Relaxed structures: I41/amd TiO2(112) on I41/a CaWO4(001)

1 cell of TiO2(112) on 1 of CaWO4(001), with [11-1] along [100]; the film is strained by −2.5% and −4.3% in the plane and +3.9% along its normal. The learned potential PET-MAD placed the film on the substrate, for up to three pairs of terminations. DFT then relaxed up to 6 Å on each side of the interface, with the rest of the substrate held and the rest of the film rigid, and the same atoms of each slab alone.

The strained slab of I41/amd TiO2(112) alone (32 O and 16 Ti atoms), relaxed in r2SCAN+rVV10:
48
Lattice="5.2217 0 0 0 5.2217 0 0 0 32" pbc="T T F"
O 3.562 0.238 6.591
O 0.949 4.309 6.589
Ti 2.066 0.218 7.585
Ti 4.677 4.325 7.585
O 0.246 0.232 8.697
O 2.855 4.305 8.692
O 2.206 1.733 8.832
O 4.818 2.808 8.832
Ti 0.631 1.585 9.953
Ti 3.243 2.956 9.952
O 4.161 1.65 10.97
O 1.552 2.89 10.971
O 3.585 4.246 11.348
O 0.977 0.298 11.353
Ti 4.531 0.399 12.363
Ti 1.92 4.14 12.363
O 2.869 0.251 13.398
O 0.253 4.276 13.387
O 4.838 1.677 13.752
O 2.231 2.872 13.761
Ti 3.175 1.53 14.786
Ti 0.564 3.01 14.786
O 1.508 1.665 15.81
O 4.125 2.862 15.82
O 3.486 0.261 16.183
O 0.871 4.288 16.175
Ti 1.819 0.399 17.208
Ti 4.43 4.14 17.208
O 0.158 0.251 18.243
O 2.763 4.276 18.232
O 2.127 1.677 18.597
O 4.742 2.872 18.606
Ti 0.463 1.53 19.631
Ti 3.074 3.01 19.631
O 4.03 1.646 20.649
O 1.421 2.893 20.652
O 0.834 0.275 21.014
O 3.443 4.27 21.01
Ti 4.368 0.332 22.036
Ti 1.757 4.207 22.035
O 2.769 0.233 23.127
O 0.158 4.307 23.126
O 4.774 1.65 23.337
O 2.162 2.891 23.337
Ti 2.958 1.727 24.406
Ti 0.348 2.814 24.407
O 1.472 1.685 25.414
O 4.079 2.862 25.41
